Relaxed surfaces of TlScS2 (R-3m)

Miller indices refer to the conventional cell with roughly a = 3.8 Å, c = 22.4 Å. A slab's termination, or an adsorbate's site, needn't be the most stable one. Unless it was free, the lattice is the bulk crystal's, which may come from another functional.

A (0001) slab (8 S, 4 Sc and 4 Tl atoms), relaxed in r2SCAN:
16
Lattice="3.7944 0 0 0 6.5721 0 0 0 29.8355" pbc="T T F"
Tl 0 0.07 7.836
S 1.897 5.494 9.743
S 0 2.175 9.785
Sc 1.897 1.11 11.177
Sc 0 4.355 11.17
S 1.897 3.304 12.577
S 0 6.547 12.591
Tl 1.897 5.477 14.828
Tl 0 2.19 15.007
S 1.897 1.121 17.244
S 0 4.364 17.259
Sc 1.897 3.312 18.665
Sc 0 6.558 18.658
S 0 2.173 20.093
S 1.897 5.492 20.051
Tl 1.897 1.026 22

A (0001) slab (4 S, 2 Sc and 2 Tl atoms), relaxed in r2SCAN with the first 3 atoms held:
8
Lattice="3.7944 0 0 -1.8972 3.286 0 0 0 27.5109" pbc="T T F"
Tl 0 0 12.593
S 0 2.191 14.918
Sc 1.897 1.095 16.327
S 0 0 7.819
Sc 0 2.191 9.032
S 1.897 1.095 10.603
S 0 0 17.824
Tl 0 2.191 19.94
